Relaxed crystal structures

Sm3Ru2Ge4 (C2/m), relaxed in r2SCAN:
{"group": "C2/m", "cell": {"a": 10.959, "b": 4.334, "c": 8.268, "beta": 109.23}, "sites": [["Sm", "2a", 0, 0, 0], ["Sm", "4i", 0.3799, 0, 0.3033], ["Ru", "4i", 0.3145, 0, 0.6389], ["Ge", "4i", 0.1003, 0, 0.4029], ["Ge", "4i", 0.2878, 0, 0.9195]]}

LaRuGe (P4/nmm), relaxed in r2SCAN:
{"group": "P4/nmm", "origin": 2, "cell": {"a": 4.338, "c": 7.077}, "sites": [["La", "2c", 0.25, 0.25, 0.6927], ["Ru", "2a", 0.75, 0.25, 0], ["Ge", "2c", 0.25, 0.25, 0.1807]]}

LaRhGe (P4/nmm), relaxed in r2SCAN:
{"group": "P4/nmm", "origin": 2, "cell": {"a": 4.23, "c": 7.391}, "sites": [["La", "2c", 0.25, 0.25, 0.6885], ["Rh", "2a", 0.75, 0.25, 0], ["Ge", "2c", 0.25, 0.25, 0.1913]]}

CaRu2Ge2 (I4/mmm), relaxed in r2SCAN:
{"group": "I4/mmm", "cell": {"a": 4.259, "c": 9.948}, "sites": [["Ca", "2a", 0, 0, 0], ["Ru", "4d", 0, 0.5, 0.25], ["Ge", "4e", 0, 0, 0.3662]]}

AcRu2Ge2 (I4/mmm), relaxed in r2SCAN:
{"group": "I4/mmm", "cell": {"a": 4.354, "c": 10.445}, "sites": [["Ac", "2a", 0, 0, 0], ["Ru", "4d", 0, 0.5, 0.25], ["Ge", "4e", 0, 0, 0.3569]]}

AcRuGe (P4/nmm), relaxed in r2SCAN:
{"group": "P4/nmm", "origin": 2, "cell": {"a": 4.379, "c": 7.522}, "sites": [["Ac", "2c", 0.25, 0.25, 0.6942], ["Ru", "2a", 0.75, 0.25, 0], ["Ge", "2c", 0.25, 0.25, 0.165]]}

AcRu2Ge2 (I4/mmm), relaxed in PBEsol:
{"group": "I4/mmm", "cell": {"a": 4.318, "c": 10.289}, "sites": [["Ac", "2a", 0, 0, 0], ["Ru", "4d", 0, 0.5, 0.25], ["Ge", "4e", 0, 0, 0.3607]]}

LaRu2Ge2 (I4/mmm), relaxed in PBEsol:
{"group": "I4/mmm", "cell": {"a": 4.271, "c": 10.046}, "sites": [["La", "2a", 0, 0, 0], ["Ru", "4d", 0, 0.5, 0.25], ["Ge", "4e", 0, 0, 0.3653]]}

La3Ru4Ge4 (I4/mmm), relaxed in r2SCAN:
{"group": "I4/mmm", "cell": {"a": 4.318, "c": 24.347}, "sites": [["La", "2a", 0, 0, 0], ["La", "4e", 0, 0, 0.3064], ["Ru", "8g", 0, 0.5, 0.1046], ["Ge", "4e", 0, 0, 0.4437], ["Ge", "4e", 0, 0, 0.1564]]}

NdRuGe (P4/nmm), relaxed in r2SCAN:
{"group": "P4/nmm", "origin": 2, "cell": {"a": 4.307, "c": 6.854}, "sites": [["Nd", "2c", 0.25, 0.25, 0.6885], ["Ru", "2a", 0.75, 0.25, 0], ["Ge", "2c", 0.25, 0.25, 0.1899]]}

La5RuGe3 (P63/mcm), relaxed in r2SCAN:
{"group": "P6_3/mcm", "cell": {"a": 9.112, "c": 7.162}, "sites": [["La", "4d", "1/3", "2/3", 0], ["La", "6g", 0.2401, 0, 0.25], ["Ge", "6g", 0.5895, 0, 0.25], ["Ru", "2b", 0, 0, 0]]}

La5RuGe3 (Pnma), no spin, relaxed in r2SCAN:
{"group": "Pnma", "cell": {"a": 7.493, "b": 15.562, "c": 8.577}, "sites": [["La", "4c", 0.2, 0.25, -0.0015], ["La", "8d", -0.0038, 0.0974, 0.6914], ["La", "8d", 0.2, 0.6301, 0.8337], ["Ru", "4c", 0.0082, 0.25, 0.4145], ["Ge", "4c", 0.271, 0.25, 0.6345], ["Ge", "8d", 0.1554, 0.0363, 0.0334]]}

Nd5RuGe3 (Pnma), no spin, relaxed in r2SCAN:
{"group": "Pnma", "cell": {"a": 7.388, "b": 15.147, "c": 8.377}, "sites": [["Nd", "4c", 0.1876, 0.25, -0.0042], ["Nd", "8d", -0.0039, 0.0964, 0.6891], ["Nd", "8d", 0.1962, 0.6299, 0.8338], ["Ru", "4c", 0.0211, 0.25, 0.4084], ["Ge", "4c", 0.2721, 0.25, 0.6387], ["Ge", "8d", 0.1592, 0.0377, 0.0332]]}

La2Ru3Ge3 (P4/nmm), relaxed in r2SCAN:
{"group": "P4/nmm", "origin": 2, "cell": {"a": 4.317, "c": 17.206}, "sites": [["La", "2c", 0.25, 0.25, 0.8538], ["La", "2c", 0.25, 0.25, 0.4205], ["Ru", "2a", 0.75, 0.25, 0], ["Ru", "4f", 0.75, 0.25, 0.2952], ["Ge", "2c", 0.25, 0.25, 0.0661], ["Ge", "2c", 0.25, 0.25, 0.2264], ["Ge", "2c", 0.25, 0.25, 0.632]]}

ThRu2Ge2 (I4/mmm), relaxed in r2SCAN:
{"group": "I4/mmm", "cell": {"a": 4.284, "c": 9.932}, "sites": [["Th", "2a", 0, 0, 0], ["Ru", "4d", 0, 0.5, 0.25], ["Ge", "4e", 0, 0, 0.3685]]}

AcRu2Ge2 (Fddd), relaxed in r2SCAN:
{"group": "Fddd", "origin": 2, "cell": {"a": 6.071, "b": 10.53, "c": 12.987}, "sites": [["Ac", "8a", 0.125, 0.125, 0.125], ["Ru", "16g", 0.125, 0.125, 0.5064], ["Ge", "16f", 0.125, 0.4452, 0.125]]}

AcRu2Ge2 (P4/nmm), relaxed in r2SCAN:
{"group": "P4/nmm", "origin": 2, "cell": {"a": 4.4, "c": 10.051}, "sites": [["Ac", "2c", 0.25, 0.25, 0.7428], ["Ge", "2a", 0.75, 0.25, 0], ["Ru", "2c", 0.25, 0.25, 0.1228], ["Ge", "2c", 0.25, 0.25, 0.3841], ["Ru", "2b", 0.75, 0.25, 0.5]]}
